Relaxed structures from a DFT study of B at the Σ9 (221)[1-10] symmetric tilt grain boundary in bcc Mo

They can include metastable forms and reference structures, such as a clean host or a free molecule. Learned potentials proposed many of the starting structures, and made any amorphous part.

A periodic cell (1 B and 144 Mo atoms), relaxed in r2SCAN with the first 21 atoms held:
145
Lattice="6.6838 6.6838 0 -6.6838 6.6838 0 0 0 25.7116" pbc="T T T"
Mo -2.228 5.874 0.525
Mo 2.228 5.874 0.525
Mo 0 12.558 0.525
Mo 0 4.36 0.55
Mo -2.228 11.044 0.55
Mo 2.228 11.044 0.55
Mo -2.228 2.847 0.97
Mo 2.228 2.847 0.97
Mo 0 9.531 0.97
Mo 0 1.44 1.784
Mo -2.228 8.124 1.784
Mo 2.228 8.124 1.784
Mo -2.228 5.255 23.908
Mo 2.228 5.255 23.908
Mo 0 11.939 23.908
Mo -4.456 6.87 24.622
Mo 0 6.87 24.622
Mo 4.456 6.87 24.622
Mo 0 1.664 24.924
Mo -2.228 8.348 24.924
Mo 2.228 8.348 24.924
Mo -4.454 6.599 2.27
Mo 0.001 6.599 2.272
Mo 4.456 6.6 2.27
Mo -2.228 5.03 2.83
Mo 2.228 5.03 2.83
Mo 0 11.714 2.832
Mo 0 3.583 3.244
Mo -2.225 10.267 3.247
Mo 2.226 10.267 3.247
Mo -4.452 8.779 3.797
Mo 0.001 8.781 3.797
Mo 4.454 8.779 3.798
Mo -0.001 0.621 4.357
Mo -2.227 7.306 4.359
Mo 2.227 7.306 4.36
Mo -4.454 5.798 4.867
Mo 0 5.803 4.866
Mo 4.454 5.798 4.867
Mo -2.233 4.303 5.377
Mo 2.233 4.303 5.377
Mo 0 10.99 5.383
Mo 0 2.816 5.899
Mo -2.222 9.501 5.912
Mo 2.223 9.501 5.912
Mo -4.45 8.011 6.427
Mo 0 8.02 6.433
Mo 4.45 8.011 6.427
Mo -2.225 6.52 6.967
Mo 2.226 6.52 6.967
Mo 0 13.19 6.958
Mo -4.447 5.031 7.495
Mo 0.001 5.04 7.462
Mo 4.449 5.032 7.494
Mo -2.232 3.537 7.994
Mo 2.233 3.537 7.995
Mo 0 10.225 8.023
Mo 0.001 2.047 8.455
Mo -2.232 8.745 8.528
Mo 2.233 8.745 8.529
Mo -4.444 7.224 9.065
Mo 0 7.248 9.067
Mo 4.444 7.225 9.066
Mo -2.22 5.769 9.591
Mo 2.221 5.769 9.591
Mo 0 12.413 9.564
Mo 0.001 4.272 10.033
Mo -2.251 10.969 10.187
Mo 2.252 10.969 10.188
Mo -2.202 2.776 10.601
Mo 2.201 2.775 10.601
Mo -0.001 9.485 10.622
Mo -0.001 1.26 10.934
Mo -2.239 8.07 11.038
Mo 2.241 8.068 11.037
Mo -4.437 6.403 11.841
Mo 4.44 6.401 11.845
Mo 0.002 6.486 11.771
B 0.01 3.235 12.085
Mo -2.115 4.92 12.083
Mo 2.115 4.918 12.084
Mo 0.003 11.666 12.076
Mo 0.002 0.997 13.346
Mo -2.225 2.397 13.417
Mo 2.229 2.398 13.418
Mo -2.223 7.516 13.37
Mo 2.226 7.518 13.37
Mo 0 9.031 13.428
Mo -2.224 10.565 13.844
Mo 2.223 10.566 13.843
Mo 0 3.938 14.165
Mo -0.001 12.011 14.611
Mo -2.258 5.317 14.666
Mo 2.257 5.318 14.666
Mo -4.472 6.82 15.136
Mo 4.473 6.819 15.136
Mo 0 6.822 15.159
Mo 0 1.669 15.726
Mo -2.235 8.368 15.688
Mo 2.235 8.368 15.688
Mo 2.248 3.129 16.15
Mo 0 9.818 16.107
Mo -2.247 3.13 16.15
Mo -4.468 4.61 16.673
Mo -0.001 4.624 16.734
Mo 4.467 4.61 16.673
Mo -2.236 6.085 17.243
Mo 2.234 6.085 17.243
Mo -0.001 12.755 17.229
Mo -4.458 7.578 17.748
Mo 0 7.591 17.746
Mo 4.457 7.578 17.748
Mo -0.001 2.379 18.276
Mo -2.222 9.065 18.261
Mo 2.219 9.066 18.261
Mo -2.239 3.861 18.796
Mo 2.238 3.861 18.796
Mo 0 10.553 18.787
Mo -4.458 5.342 19.309
Mo -0.001 5.346 19.314
Mo 4.456 5.342 19.309
Mo -0.001 0.147 19.846
Mo -2.228 6.834 19.846
Mo 2.227 6.834 19.846
Mo -4.454 8.311 20.368
Mo 0 8.312 20.37
Mo 4.454 8.31 20.368
Mo -0.001 3.12 20.883
Mo -2.225 9.802 20.882
Mo 2.224 9.802 20.882
Mo -2.229 4.591 21.399
Mo 2.228 4.592 21.399
Mo -0.001 11.275 21.396
Mo -4.457 6.087 21.945
Mo -0.001 6.088 21.945
Mo 4.455 6.087 21.945
Mo -0.001 0.877 22.455
Mo -2.23 7.561 22.456
Mo 2.228 7.561 22.456
Mo -2.229 2.355 23.018
Mo 2.228 2.355 23.017
Mo 0 9.039 23.02
Mo -0.001 3.834 23.503
Mo -2.229 10.519 23.501
Mo 2.226 10.52 23.501

A periodic cell (1 B and 144 Mo atoms), relaxed in r2SCAN with the first 21 atoms held:
145
Lattice="6.6838 6.6838 0 -6.6838 6.6838 0 0 0 25.7116" pbc="T T T"
Mo -2.228 5.874 0.525
Mo 2.228 5.874 0.525
Mo 0 12.558 0.525
Mo 0 4.36 0.55
Mo -2.228 11.044 0.55
Mo 2.228 11.044 0.55
Mo -2.228 2.847 0.97
Mo 2.228 2.847 0.97
Mo 0 9.531 0.97
Mo 0 1.44 1.784
Mo -2.228 8.124 1.784
Mo 2.228 8.124 1.784
Mo -2.228 5.255 23.908
Mo 2.228 5.255 23.908
Mo 0 11.939 23.908
Mo -4.456 6.87 24.622
Mo 0 6.87 24.622
Mo 4.456 6.87 24.622
Mo 0 1.664 24.924
Mo -2.228 8.348 24.924
Mo 2.228 8.348 24.924
Mo -4.456 6.618 2.27
Mo -0.001 6.619 2.268
Mo 4.456 6.618 2.267
Mo -2.228 5.054 2.835
Mo 2.228 5.054 2.834
Mo 0 11.738 2.834
Mo -0.001 3.609 3.24
Mo -2.228 10.291 3.239
Mo 2.229 10.292 3.24
Mo -4.457 8.813 3.797
Mo 0.002 8.812 3.797
Mo 4.455 8.814 3.794
Mo 0.002 0.662 4.35
Mo 2.224 7.345 4.349
Mo -2.228 7.347 4.356
Mo -4.454 5.843 4.862
Mo -0.002 5.843 4.862
Mo 4.456 5.845 4.86
Mo -2.228 4.36 5.376
Mo 2.223 4.351 5.373
Mo 0.004 11.035 5.373
Mo -0.002 2.874 5.906
Mo -2.228 9.554 5.901
Mo 2.229 9.558 5.906
Mo -4.455 8.072 6.428
Mo -0.004 8.073 6.428
Mo 4.455 8.08 6.409
Mo 2.217 6.585 6.947
Mo 0.01 13.269 6.947
Mo -2.229 6.588 6.959
Mo -4.455 5.102 7.482
Mo -0.001 5.103 7.482
Mo 4.456 5.099 7.461
Mo -2.229 3.628 8.005
Mo 2.226 3.61 7.998
Mo 0 10.293 7.998
Mo 0 2.144 8.515
Mo -2.229 8.812 8.526
Mo 2.227 8.827 8.515
Mo 4.455 7.347 8.972
Mo -4.455 7.326 9.062
Mo -0.002 7.326 9.064
Mo 2.217 5.844 9.548
Mo 0.011 12.528 9.548
Mo -2.229 5.842 9.576
Mo -2.229 11.028 10.058
Mo 2.21 11.061 10.15
Mo 0.016 4.377 10.15
Mo -2.23 2.908 10.618
Mo 2.212 2.88 10.649
Mo 0.012 9.563 10.649
Mo 0.008 1.468 11.058
Mo -2.229 8.112 11.063
Mo 2.221 8.152 11.057
Mo 4.456 6.647 11.445
Mo -4.478 6.532 11.728
Mo 0.021 6.531 11.729
Mo -2.229 5.053 12.06
Mo 2.281 5.073 12.095
Mo -0.055 11.755 12.095
Mo -2.23 10.326 12.804
Mo -0.136 0.696 13.392
Mo 2.182 2.231 13.381
Mo -2.228 2.327 13.4
Mo -2.227 7.409 13.411
Mo 2.362 7.382 13.392
Mo 0.046 8.917 13.383
B 4.458 5.788 13.468
Mo 0.019 3.789 13.821
Mo 2.208 10.472 13.82
Mo 2.313 5.139 14.705
Mo -2.228 5.182 14.661
Mo -0.083 11.823 14.706
Mo -4.502 6.702 15.106
Mo 0.048 6.702 15.104
Mo 4.456 6.799 15.383
Mo -0.003 1.612 15.706
Mo -2.228 8.299 15.696
Mo 2.23 8.297 15.706
Mo 2.236 3.03 16.145
Mo -2.228 3.072 16.139
Mo -0.008 9.713 16.144
Mo -4.468 4.537 16.653
Mo 0.013 4.537 16.653
Mo 4.457 4.51 16.761
Mo -2.228 6.026 17.205
Mo 2.216 6.011 17.265
Mo 0.01 12.696 17.266
Mo -4.463 7.504 17.734
Mo 0.006 7.503 17.734
Mo 4.456 7.549 17.828
Mo 0.003 2.332 18.268
Mo -2.228 8.992 18.271
Mo 2.224 9.015 18.269
Mo -2.227 3.821 18.789
Mo 2.218 3.801 18.799
Mo 0.011 10.485 18.799
Mo -4.445 5.297 19.307
Mo -0.012 5.296 19.307
Mo 4.455 5.288 19.322
Mo -2.228 6.791 19.838
Mo 0.009 0.1 19.854
Mo 2.218 6.784 19.853
Mo -4.456 8.269 20.368
Mo 0.001 8.269 20.368
Mo 4.456 8.274 20.381
Mo 0 3.085 20.884
Mo -2.228 9.763 20.882
Mo 2.227 9.768 20.884
Mo -2.228 4.56 21.399
Mo 2.227 4.56 21.398
Mo -0.001 11.243 21.398
Mo -4.453 6.062 21.945
Mo -0.004 6.061 21.945
Mo 4.455 6.061 21.953
Mo 0.001 0.857 22.457
Mo -2.229 7.54 22.451
Mo 2.226 7.542 22.457
Mo -2.229 2.341 23.024
Mo 2.229 2.338 23.022
Mo -0.002 9.021 23.021
Mo 0 3.825 23.501
Mo -2.229 10.507 23.503
Mo 2.226 10.509 23.502

A periodic cell (144 Mo atoms), relaxed in r2SCAN with the first 21 atoms held:
144
Lattice="6.6838 6.6838 0 -6.6838 6.6838 0 0 0 25.7116" pbc="T T T"
Mo -2.228 5.874 0.525
Mo 2.228 5.874 0.525
Mo 0 12.558 0.525
Mo 0 4.36 0.55
Mo -2.228 11.044 0.55
Mo 2.228 11.044 0.55
Mo -2.228 2.847 0.97
Mo 2.228 2.847 0.97
Mo 0 9.531 0.97
Mo 0 1.44 1.784
Mo -2.228 8.124 1.784
Mo 2.228 8.124 1.784
Mo -2.228 5.255 23.908
Mo 2.228 5.255 23.908
Mo 0 11.939 23.908
Mo -4.456 6.87 24.622
Mo 0 6.87 24.622
Mo 4.456 6.87 24.622
Mo 0 1.664 24.924
Mo -2.228 8.348 24.924
Mo 2.228 8.348 24.924
Mo -4.456 6.62 2.281
Mo -0.001 6.62 2.279
Mo 4.456 6.621 2.279
Mo -2.229 5.059 2.841
Mo 2.229 5.06 2.841
Mo -0.001 11.744 2.841
Mo 0 3.611 3.248
Mo -2.228 10.295 3.248
Mo 2.228 10.295 3.249
Mo -4.457 8.818 3.805
Mo 0.001 8.818 3.806
Mo 4.456 8.818 3.805
Mo 0 0.668 4.367
Mo -2.229 7.352 4.367
Mo 2.226 7.352 4.366
Mo -4.456 5.85 4.877
Mo 0 5.85 4.877
Mo 4.456 5.853 4.879
Mo -2.228 4.364 5.391
Mo 2.226 4.361 5.39
Mo 0.001 11.044 5.39
Mo -0.001 2.881 5.921
Mo -2.228 9.564 5.918
Mo 2.228 9.565 5.921
Mo -4.455 8.084 6.444
Mo -0.003 8.084 6.444
Mo 4.455 8.086 6.441
Mo -2.228 6.593 6.973
Mo 2.226 6.596 6.973
Mo 0.001 13.279 6.973
Mo -4.46 5.112 7.499
Mo 0.005 5.112 7.5
Mo 4.457 5.113 7.498
Mo -2.229 3.625 8.019
Mo 2.232 3.624 8.018
Mo -0.005 10.308 8.018
Mo 0 2.149 8.54
Mo -2.228 8.834 8.545
Mo 2.227 8.832 8.54
Mo -4.45 7.339 9.076
Mo -0.006 7.34 9.077
Mo 4.455 7.337 9.063
Mo -2.228 5.847 9.585
Mo 2.228 5.859 9.589
Mo 0 12.543 9.589
Mo -2.228 11.068 10.139
Mo 0.004 4.38 10.154
Mo 2.222 11.063 10.154
Mo -2.229 2.899 10.649
Mo 2.227 2.903 10.666
Mo -0.002 9.587 10.666
Mo 0.014 1.477 11.064
Mo -2.228 8.146 11.071
Mo 2.216 8.161 11.064
Mo -4.449 6.548 11.731
Mo -0.008 6.548 11.732
Mo 4.455 6.598 11.708
Mo -2.228 5.059 12.068
Mo 2.229 5.073 12.101
Mo -0.003 11.756 12.1
Mo -2.23 10.446 13.002
Mo -0.006 0.766 13.387
Mo -2.228 2.312 13.407
Mo 2.217 2.288 13.399
Mo -2.229 7.459 13.407
Mo 2.233 7.454 13.387
Mo 0.009 8.974 13.4
Mo 0.001 3.806 13.819
Mo 2.226 10.489 13.817
Mo -2.228 5.19 14.65
Mo 2.23 5.19 14.678
Mo -0.002 11.873 14.679
Mo -4.462 6.714 15.124
Mo 0.006 6.714 15.123
Mo 4.456 6.698 15.112
Mo -0.013 1.599 15.701
Mo -2.229 8.297 15.704
Mo 2.239 8.283 15.701
Mo -2.228 3.047 16.114
Mo 2.231 3.042 16.114
Mo -0.003 9.726 16.114
Mo 4.456 4.526 16.646
Mo -4.453 4.53 16.661
Mo -0.003 4.53 16.66
Mo -2.229 6.013 17.213
Mo 2.225 6.002 17.223
Mo 0 12.686 17.223
Mo -4.461 7.505 17.732
Mo 0.004 7.504 17.731
Mo 4.455 7.506 17.731
Mo 0 2.318 18.247
Mo 2.226 9.001 18.248
Mo -2.229 8.998 18.254
Mo -2.228 3.799 18.779
Mo 2.225 3.801 18.775
Mo 0.002 10.485 18.775
Mo -4.452 5.289 19.297
Mo -0.006 5.289 19.296
Mo 4.455 5.287 19.295
Mo -0.001 0.096 19.833
Mo -2.228 6.782 19.833
Mo 2.227 6.78 19.833
Mo -4.457 8.266 20.356
Mo 0.002 8.266 20.356
Mo 4.456 8.266 20.354
Mo 0.001 3.078 20.871
Mo -2.229 9.762 20.869
Mo 2.225 9.762 20.871
Mo -2.228 4.554 21.389
Mo 2.228 4.557 21.387
Mo -0.002 11.24 21.387
Mo -4.456 6.058 21.936
Mo -0.001 6.057 21.936
Mo 4.455 6.057 21.937
Mo -0.002 0.853 22.446
Mo -2.229 7.537 22.445
Mo 2.228 7.536 22.446
Mo -2.229 2.336 23.01
Mo 2.229 2.335 23.013
Mo -0.002 9.018 23.012
Mo -0.001 3.822 23.494
Mo -2.229 10.507 23.494
Mo 2.225 10.507 23.494

A periodic cell (1 B and 143 Mo atoms), relaxed in r2SCAN with the first 21 atoms held:
144
Lattice="6.6838 6.6838 0 -6.6838 6.6838 0 0 0 25.7116" pbc="T T T"
Mo -2.228 5.874 0.525
Mo 2.228 5.874 0.525
Mo 0 12.558 0.525
Mo 0 4.36 0.55
Mo -2.228 11.044 0.55
Mo 2.228 11.044 0.55
Mo -2.228 2.847 0.97
Mo 2.228 2.847 0.97
Mo 0 9.531 0.97
Mo 0 1.44 1.784
Mo -2.228 8.124 1.784
Mo 2.228 8.124 1.784
Mo -2.228 5.255 23.908
Mo 2.228 5.255 23.908
Mo 0 11.939 23.908
Mo -4.456 6.87 24.622
Mo 0 6.87 24.622
Mo 4.456 6.87 24.622
Mo 0 1.664 24.924
Mo -2.228 8.348 24.924
Mo 2.228 8.348 24.924
Mo -4.455 6.594 2.292
Mo 0 6.593 2.284
Mo 4.456 6.592 2.286
Mo -2.232 5.024 2.847
Mo 2.227 5.021 2.845
Mo 0.002 11.708 2.847
Mo -0.003 3.574 3.268
Mo -2.227 10.257 3.268
Mo 2.227 10.257 3.263
Mo -4.456 8.766 3.824
Mo -0.003 8.764 3.825
Mo 4.459 8.765 3.825
Mo -0.005 0.607 4.386
Mo -2.225 7.291 4.386
Mo 2.226 7.287 4.381
Mo -4.457 5.789 4.906
Mo -0.002 5.781 4.9
Mo 4.456 5.781 4.9
Mo -2.234 4.289 5.41
Mo 2.226 4.283 5.41
Mo 0.002 10.973 5.41
Mo 2.227 9.484 5.928
Mo 0.002 2.799 5.951
Mo -2.231 9.483 5.951
Mo -4.459 7.989 6.469
Mo 0.003 7.995 6.465
Mo 4.449 7.995 6.466
Mo -2.215 6.494 7.02
Mo 2.226 6.482 6.991
Mo -0.016 13.178 7.019
Mo -4.457 5.005 7.532
Mo -0.011 5.007 7.53
Mo 4.464 5.007 7.53
Mo -2.242 3.5 8.061
Mo 2.227 3.513 8.059
Mo 0.01 10.184 8.06
Mo 2.226 8.711 8.522
Mo -0.03 2.035 8.553
Mo -2.204 8.719 8.553
Mo -4.458 7.207 9.129
Mo 0.06 7.192 9.158
Mo 4.391 7.192 9.16
Mo -2.228 5.726 9.631
Mo 2.228 5.734 9.622
Mo -0.004 12.411 9.631
Mo -0.034 4.217 10.212
Mo -2.197 10.901 10.213
Mo 2.226 10.949 10.21
Mo 2.224 2.715 10.622
B 2.205 7.875 10.599
Mo -2.395 2.686 10.723
Mo 0.156 9.372 10.717
Mo -0.069 1.366 11.02
Mo -2.165 8.05 11.021
Mo -4.455 6.392 11.923
Mo 0.085 6.406 11.932
Mo 2.228 4.831 12.039
Mo 4.384 6.39 11.954
Mo -2.206 4.946 12.086
Mo -0.02 11.627 12.086
Mo 2.234 7.804 12.83
Mo 0.004 0.874 13.345
Mo -2.222 7.552 13.345
Mo 2.232 2.405 13.442
Mo -2.202 2.43 13.461
Mo -0.022 9.112 13.462
Mo 0.006 3.919 13.846
Mo -2.234 10.599 13.848
Mo 2.231 10.627 13.83
Mo 2.229 5.448 14.488
Mo -2.228 5.352 14.627
Mo 0.001 12.039 14.624
Mo -4.454 6.844 15.134
Mo 0.042 6.862 15.058
Mo 4.418 6.862 15.059
Mo 2.229 8.377 15.541
Mo 0.009 1.704 15.679
Mo -2.235 8.388 15.678
Mo -2.236 3.152 16.082
Mo 2.229 3.175 16.069
Mo 0.011 9.836 16.082
Mo -4.456 4.625 16.646
Mo 0.018 4.646 16.623
Mo 4.44 4.646 16.622
Mo -2.214 6.105 17.2
Mo 2.228 6.115 17.152
Mo -0.014 12.789 17.199
Mo -4.455 7.595 17.723
Mo 0.013 7.603 17.69
Mo 4.444 7.604 17.69
Mo 0.003 2.409 18.226
Mo -2.23 9.093 18.226
Mo 2.228 9.075 18.201
Mo -2.225 3.881 18.753
Mo 2.229 3.889 18.75
Mo -0.002 10.565 18.753
Mo -4.456 5.358 19.275
Mo 0.007 5.365 19.27
Mo 4.448 5.365 19.269
Mo -0.006 0.165 19.813
Mo -2.221 6.849 19.814
Mo 2.228 6.849 19.803
Mo -4.455 8.325 20.342
Mo 0.003 8.324 20.332
Mo 4.454 8.325 20.332
Mo 0.001 3.132 20.855
Mo -2.228 9.815 20.855
Mo 2.227 9.814 20.853
Mo -2.227 4.603 21.372
Mo 2.228 4.604 21.372
Mo -0.001 11.286 21.372
Mo -4.457 6.094 21.922
Mo 0.002 6.094 21.923
Mo 4.454 6.094 21.923
Mo -0.002 0.883 22.44
Mo -2.226 7.567 22.44
Mo 2.228 7.568 22.436
Mo -2.228 2.358 23
Mo 2.228 2.358 22.999
Mo 0 9.043 23
Mo 0 3.84 23.483
Mo -2.228 10.523 23.483
Mo 2.227 10.523 23.483

A periodic cell (1 B and 143 Mo atoms), relaxed in r2SCAN with the first 21 atoms held:
144
Lattice="6.6838 6.6838 0 -6.6838 6.6838 0 0 0 25.7116" pbc="T T T"
Mo -2.228 5.874 0.525
Mo 2.228 5.874 0.525
Mo 0 12.558 0.525
Mo 0 4.36 0.55
Mo -2.228 11.044 0.55
Mo 2.228 11.044 0.55
Mo -2.228 2.847 0.97
Mo 2.228 2.847 0.97
Mo 0 9.531 0.97
Mo 0 1.44 1.784
Mo -2.228 8.124 1.784
Mo 2.228 8.124 1.784
Mo -2.228 5.255 23.908
Mo 2.228 5.255 23.908
Mo 0 11.939 23.908
Mo -4.456 6.87 24.622
Mo 0 6.87 24.622
Mo 4.456 6.87 24.622
Mo 0 1.664 24.924
Mo -2.228 8.348 24.924
Mo 2.228 8.348 24.924
Mo -4.455 6.614 2.294
Mo 0.001 6.614 2.291
Mo 4.455 6.613 2.293
Mo -2.228 5.052 2.849
Mo 2.228 5.051 2.848
Mo 0 11.736 2.849
Mo -0.001 3.601 3.263
Mo -2.226 10.285 3.262
Mo 2.228 10.285 3.262
Mo -4.456 8.804 3.821
Mo 0 8.806 3.823
Mo 4.456 8.805 3.822
Mo -0.002 0.652 4.386
Mo -2.226 7.336 4.385
Mo 2.227 7.34 4.388
Mo -4.456 5.835 4.9
Mo 0.002 5.835 4.897
Mo 4.454 5.835 4.898
Mo -2.231 4.343 5.413
Mo 2.228 4.345 5.411
Mo 0.002 11.027 5.414
Mo -0.001 2.862 5.943
Mo -2.227 9.545 5.943
Mo 2.228 9.541 5.95
Mo -4.457 8.062 6.465
Mo 0 8.062 6.472
Mo 4.455 8.062 6.472
Mo -2.22 6.57 7.004
Mo 2.228 6.572 7.01
Mo -0.008 13.255 7.004
Mo -4.456 5.09 7.536
Mo 0.003 5.091 7.527
Mo 4.454 5.09 7.528
Mo 2.227 3.599 8.049
Mo -2.234 3.594 8.053
Mo 0.005 10.277 8.054
Mo -0.006 2.124 8.563
Mo -2.223 8.808 8.563
Mo 2.228 8.805 8.585
Mo -4.456 7.3 9.103
Mo 0.023 7.316 9.133
Mo 4.432 7.317 9.133
Mo -2.211 5.829 9.626
Mo 2.227 5.844 9.625
Mo -0.018 12.514 9.626
Mo 0.007 4.357 10.19
Mo -2.236 11.042 10.19
Mo 2.227 11.023 10.194
Mo -2.25 2.854 10.696
Mo 2.228 2.868 10.666
Mo 0.019 9.539 10.696
Mo 0.003 1.452 11.068
Mo -2.228 8.135 11.069
Mo 2.229 8.081 11.262
Mo -4.456 6.503 11.771
Mo 0.078 6.537 11.862
Mo 4.375 6.537 11.866
Mo -2.204 5.042 12.087
Mo 2.226 5.095 12.107
Mo -0.024 11.726 12.086
Mo -0.004 0.785 13.38
Mo 2.229 2.319 13.401
B 2.223 7.28 13.377
Mo -2.222 7.469 13.381
Mo 0.059 8.961 13.412
Mo 4.402 8.962 13.412
Mo -0.033 3.802 13.768
Mo 2.229 10.447 13.782
Mo -2.197 10.486 13.765
Mo -2.238 5.214 14.639
Mo 2.23 5.271 14.597
Mo 0.009 11.898 14.638
Mo 0.07 6.748 15.029
Mo 4.39 6.749 15.032
Mo -4.455 6.726 15.107
Mo 2.228 8.263 15.532
Mo 0.002 1.618 15.68
Mo -2.23 8.303 15.68
Mo -2.241 3.048 16.076
Mo 2.228 3.059 16.084
Mo 0.014 9.732 16.076
Mo -4.456 4.524 16.629
Mo 0 4.546 16.62
Mo 4.456 4.547 16.62
Mo -2.212 6.018 17.188
Mo 2.227 6.022 17.188
Mo -0.017 12.702 17.189
Mo -4.456 7.507 17.707
Mo 0.016 7.519 17.683
Mo 4.44 7.52 17.683
Mo -0.002 2.332 18.22
Mo -2.227 9.016 18.22
Mo 2.228 9.001 18.212
Mo -2.231 3.808 18.747
Mo 2.228 3.812 18.744
Mo 0.003 10.492 18.747
Mo -4.456 5.291 19.267
Mo 0.001 5.298 19.271
Mo 4.453 5.298 19.271
Mo -0.007 0.104 19.808
Mo -2.221 6.788 19.808
Mo 2.228 6.787 19.804
Mo -4.455 8.27 20.335
Mo 0.001 8.272 20.329
Mo 4.456 8.273 20.329
Mo -2.229 9.769 20.85
Mo 0.001 3.085 20.85
Mo 2.227 9.765 20.851
Mo -2.229 4.561 21.373
Mo 2.228 4.562 21.372
Mo 0.002 11.245 21.372
Mo -4.457 6.061 21.917
Mo 0.001 6.059 21.921
Mo 4.454 6.06 21.922
Mo -0.002 0.855 22.436
Mo -2.227 7.538 22.436
Mo 2.227 7.54 22.432
Mo -2.227 2.335 22.998
Mo 2.227 2.335 22.998
Mo -0.001 9.019 22.999
Mo -0.002 3.825 23.485
Mo -2.229 10.509 23.483
Mo 2.227 10.508 23.482

A periodic cell (1 B and 144 Mo atoms), relaxed in r2SCAN with the first 21 atoms held:
145
Lattice="6.6838 6.6838 0 -6.6838 6.6838 0 0 0 25.7116" pbc="T T T"
Mo -2.228 5.874 0.525
Mo 2.228 5.874 0.525
Mo 0 12.558 0.525
Mo 0 4.36 0.55
Mo -2.228 11.044 0.55
Mo 2.228 11.044 0.55
Mo -2.228 2.847 0.97
Mo 2.228 2.847 0.97
Mo 0 9.531 0.97
Mo 0 1.44 1.784
Mo -2.228 8.124 1.784
Mo 2.228 8.124 1.784
Mo -2.228 5.255 23.908
Mo 2.228 5.255 23.908
Mo 0 11.939 23.908
Mo -4.456 6.87 24.622
Mo 0 6.87 24.622
Mo 4.456 6.87 24.622
Mo 0 1.664 24.924
Mo -2.228 8.348 24.924
Mo 2.228 8.348 24.924
Mo -4.456 6.622 2.271
Mo 0 6.622 2.27
Mo 4.456 6.622 2.272
Mo -2.226 5.061 2.836
Mo 2.227 5.061 2.836
Mo 0 11.744 2.835
Mo 0.001 3.613 3.24
Mo -2.226 10.298 3.24
Mo 2.228 10.298 3.24
Mo -4.453 8.821 3.797
Mo 0.001 8.821 3.794
Mo 4.455 8.821 3.797
Mo 0 0.671 4.356
Mo -2.229 7.356 4.355
Mo 2.23 7.356 4.356
Mo -4.454 5.854 4.863
Mo 0.001 5.857 4.865
Mo 4.456 5.854 4.863
Mo -2.229 4.365 5.376
Mo 2.229 4.364 5.376
Mo 0.001 11.052 5.379
Mo 0.001 2.885 5.902
Mo -2.223 9.57 5.907
Mo 2.225 9.57 5.907
Mo -4.456 8.088 6.427
Mo 0.001 8.091 6.424
Mo 4.457 8.088 6.428
Mo -2.228 6.603 6.954
Mo 2.231 6.603 6.955
Mo 0.001 13.284 6.954
Mo -4.449 5.117 7.482
Mo 0.002 5.12 7.477
Mo 4.453 5.116 7.481
Mo -2.229 3.628 7.994
Mo 2.232 3.628 7.994
Mo 0.002 10.321 8.002
Mo 0.001 2.156 8.521
Mo -2.22 8.837 8.521
Mo 2.223 8.838 8.522
Mo 0.001 7.359 9.049
Mo -4.461 7.35 9.05
Mo 4.464 7.349 9.05
Mo -2.228 5.869 9.562
Mo 2.232 5.87 9.562
Mo 0.002 12.536 9.562
Mo 0.002 4.409 10.062
Mo -2.225 11.072 10.126
Mo 2.228 11.072 10.126
Mo -2.246 2.906 10.626
Mo 2.248 2.906 10.624
Mo 0.001 9.597 10.647
Mo 0.003 1.461 11.056
Mo -2.244 8.175 11.063
Mo 2.249 8.175 11.065
Mo -4.464 6.574 11.692
Mo 0.002 6.617 11.674
Mo 4.468 6.575 11.692
Mo -2.249 5.102 12.067
Mo 2.252 5.1 12.067
Mo 0.003 11.759 12.062
Mo 0.001 3.743 12.686
Mo 0 0.707 13.41
Mo -2.214 2.27 13.389
Mo 2.218 2.271 13.388
Mo -2.215 7.431 13.387
Mo 2.22 7.426 13.389
Mo 0.003 8.968 13.396
Mo -2.259 10.462 13.803
Mo 2.261 10.462 13.806
Mo -2.132 5.115 14.681
Mo 2.129 5.109 14.682
Mo 0 11.827 14.651
B -0.012 3.836 14.838
Mo -4.43 6.673 15.099
Mo 0.001 6.671 15.121
Mo 4.43 6.673 15.1
Mo -0.001 1.594 15.715
Mo -2.217 8.25 15.706
Mo 2.217 8.251 15.705
Mo -2.226 3.002 16.149
Mo 2.228 3.001 16.149
Mo 0 9.701 16.114
Mo -4.446 4.508 16.646
Mo 4.445 4.508 16.645
Mo -0.001 4.524 16.85
Mo -2.237 5.986 17.239
Mo 2.235 5.986 17.239
Mo -0.001 12.671 17.207
Mo -4.454 7.481 17.736
Mo 4.453 7.481 17.737
Mo 0 7.493 17.753
Mo -2.229 8.982 18.249
Mo 2.227 8.983 18.249
Mo 0 2.282 18.297
Mo -2.24 3.784 18.809
Mo 2.241 3.784 18.809
Mo -0.001 10.469 18.774
Mo -4.463 5.272 19.296
Mo 4.462 5.272 19.296
Mo -0.001 5.287 19.359
Mo 0 0.075 19.841
Mo -2.232 6.772 19.848
Mo 2.231 6.772 19.848
Mo -4.452 8.251 20.364
Mo 0 8.264 20.363
Mo 4.453 8.251 20.364
Mo 0 3.062 20.894
Mo -2.224 9.753 20.881
Mo 2.222 9.752 20.881
Mo -2.237 4.544 21.403
Mo 2.235 4.544 21.403
Mo 0 11.232 21.394
Mo -4.458 6.05 21.942
Mo 4.456 6.051 21.942
Mo 0 6.053 21.951
Mo 0 0.846 22.45
Mo -2.228 7.533 22.45
Mo 2.226 7.533 22.45
Mo -2.23 2.332 23.024
Mo 2.229 2.331 23.023
Mo -0.001 9.018 23.023
Mo -0.001 3.819 23.504
Mo -2.226 10.504 23.501
Mo 2.224 10.504 23.501
